Relaxed surfaces of Cs3ErAs2 (Ia-3)

Miller indices refer to the conventional cell with roughly a = 15.7 Å. A slab's termination, or an adsorbate's site, needn't be the most stable one. Unless it was free, the lattice is the bulk crystal's, which may come from another functional.

A (111) slab (48 As, 72 Cs and 24 Er atoms), relaxed in r2SCAN with the first 48 atoms held:
144
Lattice="21.9163 0 0 10.9582 18.9801 0 0 0 29.0784" pbc="T T F"
Cs 13.51 2.067 12.664
Cs 5.993 6.246 12.664
Cs 13.371 10.667 12.664
Er 10.958 6.327 12.862
Cs 3.066 0.733 13.292
Cs 19.749 2.289 13.292
Cs 10.06 15.959 13.292
Er 7.763 1.845 13.607
Cs 21.403 5.586 13.598
Er 16.437 5.8 13.607
Er 8.675 11.335 13.607
Cs 28.294 15.742 13.598
Cs 16.053 16.632 13.598
As 9.973 3.732 13.735
As 13.698 6.771 13.735
As 24.656 6.771 13.735
As 9.204 8.477 13.735
As 15.452 13.222 13.735
As 25.641 17.967 13.735
Cs 24.843 10.52 14.13
Cs 18.605 11.186 14.13
Cs 22.301 16.255 14.13
As 5.479 3.163 14.539
As 16.437 3.163 14.539
As 10.958 12.653 14.539
As 21.916 12.653 14.539
Cs 21.532 9.052 14.948
Cs 25.228 14.121 14.948
Cs 18.989 14.787 14.948
As 22.902 2.594 15.344
As 18.191 7.339 15.344
As 28.381 12.084 15.344
As 12.712 16.829 15.344
As 19.177 18.536 15.344
As 30.135 18.536 15.344
Er 16.437 0.526 15.471
Cs 11.472 0.741 15.481
Er 3.195 4.482 15.471
Cs 5.864 8.675 15.481
Cs 15.539 9.565 15.481
Er 13.242 13.972 15.471
Cs 13.126 4.038 15.787
Cs 7.892 5.594 15.787
Cs 11.856 9.348 15.787
Er 0 0 16.216
Cs 4.965 0.08 16.415
Cs 19.364 4.26 16.415
Cs 8.545 14.64 16.415
Cs 24.038 4.645 7.721
Cs 13.92 14.82 7.721
Cs 27.791 18.495 7.721
Cs 21.426 9.614 8.467
Cs 24.794 13.748 8.467
Cs 19.529 14.598 8.467
Cs 17.289 9.928 8.566
Cs 26.59 10.008 8.566
Cs 21.87 18.024 8.566
Cs 13.65 4.141 8.74
Cs 7.72 5.089 8.74
Cs 11.505 9.75 8.74
Er 0 0 9.008
As 2.675 0.433 9.448
As 20.204 2.1 9.448
As 9.996 16.447 9.448
As 13.819 0.469 9.49
As 4.454 6.778 9.49
As 14.601 11.733 9.49
Er 19.693 4.832 9.609
Er 29.801 14.638 9.609
Er 16.255 18.49 9.609
As 10.958 6.327 10.049
As 21.852 6.372 9.994
As 27.389 15.738 9.994
As 16.508 15.85 9.994
Cs 10.39 2.662 10.432
Cs 14.415 7.667 10.432
Cs 8.069 8.651 10.432
As 23.677 10.526 10.835
As 19.194 12.192 10.835
As 22.878 15.242 10.835
As 7.206 0.962 10.902
Cs 16.635 2.4 10.874
Cs 4.719 3.374 10.874
As 17.48 5.759 10.902
As 8.189 12.259 10.902
Cs 11.521 13.206 10.874
Er 24.219 7.65 11.034
Er 16.432 13.161 11.034
Er 25.098 17.15 11.034
Cs 23.089 3.278 11.395
Cs 13.211 16.326 11.395
Cs 29.449 18.356 11.395
Er 21.916 12.653 11.708
Cs 19.503 8.501 11.765
Cs 26.719 12.639 11.765
Cs 19.527 16.82 11.765
Cs 24.306 8.487 17.314
Cs 17.113 12.668 17.314
Cs 24.33 16.806 17.314
Er 21.916 12.653 17.37
Cs 9.786 3.049 17.684
Cs 14.383 6.95 17.684
Cs 8.706 8.981 17.684
Er 18.735 8.157 18.044
Er 27.401 12.146 18.044
Er 19.613 17.657 18.044
As 15.394 0.568 18.177
Cs 6.239 2.953 18.204
Cs 16.24 3.927 18.204
As 3.752 5.364 18.177
As 20.955 10.065 18.243
Cs 10.396 12.1 18.204
As 13.728 13.048 18.177
As 24.639 13.115 18.243
As 20.155 14.781 18.243
Cs 22.484 3.664 18.646
Cs 13.847 16.656 18.646
Cs 29.417 17.64 18.646
As 0 0 19.029
As 27.324 9.457 19.085
As 16.444 9.568 19.085
As 21.981 18.935 19.085
Er 13.182 1.494 19.47
Er 5.661 6.817 19.47
Er 14.031 10.669 19.47
As 12.671 4.227 19.631
As 8.283 5.894 19.631
As 19.055 5.858 19.588
As 11.921 8.86 19.631
As 29.232 13.573 19.588
As 17.462 18.529 19.588
Er 10.958 6.327 20.07
Cs 3.239 1.238 20.339
Cs 19.225 2.186 20.339
Cs 10.411 15.556 20.339
Cs 21.962 7.283 20.512
Cs 17.243 15.299 20.512
Cs 26.544 15.378 20.512
Cs 24.303 10.709 20.611
Cs 19.039 11.558 20.611
Cs 22.407 15.693 20.611
Cs 8.837 1.682 21.357
Cs 16.041 6.812 21.357
Cs 7.996 10.486 21.357

A (332) slab (64 As, 96 Cs and 32 Er atoms), relaxed in r2SCAN with the first 96 atoms held:
192
Lattice="21.9163 0 0 0 25.6992 0 0 0 31.404" pbc="T T F"
Cs 3.066 4.398 12.345
As 6.465 15.934 12.389
Er 7.763 5.548 12.461
Cs 21.532 12.878 12.528
Cs 21.018 0.701 12.998
Cs 15.539 13.476 12.963
Cs 8.545 18.637 12.999
As 14.683 2.756 13.085
Cs 5.864 12.6 13.118
Cs 5.095 1.418 13.182
As 5.479 7.009 13.15
As 16.437 7.009 13.15
As 18.191 11.261 13.215
Cs 17.335 0.541 13.337
Cs 11.856 13.317 13.302
Cs 2.413 21.08 13.301
Cs 11.343 1.139 13.773
Er 3.195 8.469 13.839
As 4.494 23.783 13.911
As 0.985 6.589 14.041
Cs 7.892 9.619 13.956
Cs 16.951 16.727 14.07
Er 19.633 21.902 14.114
Cs 13.126 8.087 14.226
Er 0 16.841 14.252
Er 16.437 4.575 14.527
Cs 11.472 4.787 14.499
As 8.219 3.597 14.57
As 19.177 3.597 14.57
As 20.162 19.11 14.737
Cs 7.647 21.846 14.655
Cs 19.364 8.415 14.806
Cs 2.552 12.611 14.798
Cs 13.885 21.19 14.771
As 0 23.363 14.802
As 10.958 23.363 14.802
Cs 8.031 25.535 14.833
As 1.754 1.916 14.867
Cs 14.27 24.879 14.949
As 2.74 17.43 15.034
As 13.698 17.43 15.034
Cs 10.444 16.24 15.105
Er 5.479 16.452 15.077
Er 0 4.186 15.352
Cs 8.791 12.939 15.378
Cs 4.965 4.299 15.534
Er 2.284 24.823 15.491
Cs 14.024 11.407 15.649
As 20.931 14.438 15.563
As 17.423 22.943 15.693
Er 18.721 12.557 15.766
Cs 10.574 19.887 15.832
Cs 10.06 7.71 16.302
Cs 4.581 20.485 16.267
Cs 19.503 25.645 16.303
As 3.725 9.765 16.389
Cs 16.822 19.609 16.422
Cs 16.053 8.426 16.486
As 5.479 14.018 16.454
As 16.437 14.018 16.454
As 7.233 18.27 16.519
Cs 13.371 2.39 16.605
Cs 6.377 7.55 16.641
Cs 0.898 20.325 16.606
Cs 0.385 8.148 17.077
Er 14.154 15.478 17.143
As 15.452 5.093 17.215
As 11.944 13.598 17.345
Cs 18.85 16.628 17.26
Er 8.675 3.212 17.418
Cs 5.993 23.736 17.374
Cs 2.168 15.096 17.53
Er 10.958 23.85 17.556
Er 5.479 11.583 17.831
Cs 0.514 11.796 17.803
As 8.219 10.606 17.874
As 19.177 10.606 17.874
As 9.204 0.42 18.041
Cs 18.605 3.156 17.959
Cs 2.927 2.5 18.075
As 0 4.673 18.106
As 10.958 4.673 18.106
Cs 18.989 6.845 18.137
Cs 8.406 15.424 18.11
Cs 13.51 19.62 18.102
As 12.712 8.925 18.171
Cs 3.311 6.189 18.253
As 2.74 24.439 18.338
As 13.698 24.439 18.338
Cs 21.403 23.248 18.409
Er 16.437 23.461 18.381
Er 10.958 11.195 18.656
Cs 19.749 19.948 18.682
Er 13.242 6.133 18.795
Cs 15.924 11.308 18.838
As 9.973 21.447 18.867
Cs 6.497 22.98 7.839
Cs 2.287 23.693 7.829
Cs 18.622 2.159 8.03
Cs 13.886 23.262 8.608
Cs 2.446 1.916 8.798
As 21.258 0.124 9.051
Cs 15.499 19.428 9.246
Cs 10.376 19.339 9.413
Cs 13.052 14.13 9.51
Er 19.127 24.313 9.713
Cs 6.396 19.209 9.834
As 5.066 25.536 9.791
As 16.597 25.545 9.806
Cs 0.338 19.993 10.039
As 3.819 21.362 10.027
Cs 8.729 0.202 10.18
Cs 5.868 9.299 10.369
Cs 2.824 13.942 10.572
Cs 18.642 14.7 10.594
Er 14.406 1.026 10.935
As 15.374 16.525 10.895
Cs 13.713 5.85 10.999
As 8.323 22.3 11.127
As 12.343 25.016 11.052
Er 10.916 9.813 11.241
Cs 21.889 8.932 11.337
Er 8.667 14.744 11.253
As 19.432 22.184 11.329
Er 5.472 23.234 11.309
As 9.209 11.964 11.419
As 10.838 16.272 11.445
Cs 18.987 18.587 11.448
As 21.872 16.317 11.521
As 12.756 20.478 11.54
Cs 1.591 24.195 11.476
Cs 3.279 17.686 11.562
As 13.615 10.355 11.662
Cs 19.626 5.478 11.829
As 2.887 10.523 11.971
Cs 15.942 22.637 12.028
As 9.931 7.334 12.058
Er 11.02 22.717 12.062
Er 16.276 9.548 12.212
Er 13.24 17.703 12.233
As 6.464 4.294 18.901
Cs 3.266 18.374 18.907
Er 7.763 19.547 19.034
Cs 20.819 14.549 19.575
As 18.35 25.098 19.61
As 14.738 16.777 19.671
Cs 5.264 15.588 19.819
As 16.413 20.952 19.844
As 5.445 21.127 19.817
Cs 9.577 7.583 19.901
Cs 6.079 1.01 19.997
Cs 21.582 1.079 19.985
Cs 11.83 1.657 20.001
Er 3.051 22.297 20.042
Cs 17.244 14.417 20.115
Cs 2.647 9.373 20.173
Cs 15.621 1.282 20.31
As 4.464 12.302 20.415
Cs 11.553 15.132 20.475
As 0.939 20.551 20.607
Er 0.241 5.662 20.665
Er 19.672 10.334 20.663
Er 16.622 18.434 20.74
As 8.119 17.552 20.928
Cs 8.103 23.359 20.914
Cs 16.55 5.278 20.974
Cs 13.293 22.396 21.036
Er 5.566 5.487 21.195
As 19.241 17.521 21.193
As 20.343 7.579 21.269
As 1.74 16.051 21.349
Cs 7.251 10.158 21.449
As 10.94 11.537 21.427
As 13.24 5.82 21.538
Cs 13.908 9.297 21.47
As 0.12 11.746 21.475
Er -0.002 18.134 21.544
Cs 11.071 19.049 21.511
Er 2.272 13.343 21.611
Cs 9.839 4.346 21.709
As 2.795 5.869 21.71
Cs 19.023 22.368 21.886
As 17.514 11.326 22.079
Cs 8.135 13.878 22.059
Cs 5.115 18.781 22.544
Cs 14.19 12.999 22.578
As 7.316 6.71 22.779
Cs 19.816 13.859 23.416
Cs 10.668 8.283 23.535
Cs 0.708 8.875 23.549
Cs 17.679 8.328 23.693
Cs 4.587 6.656 24.823
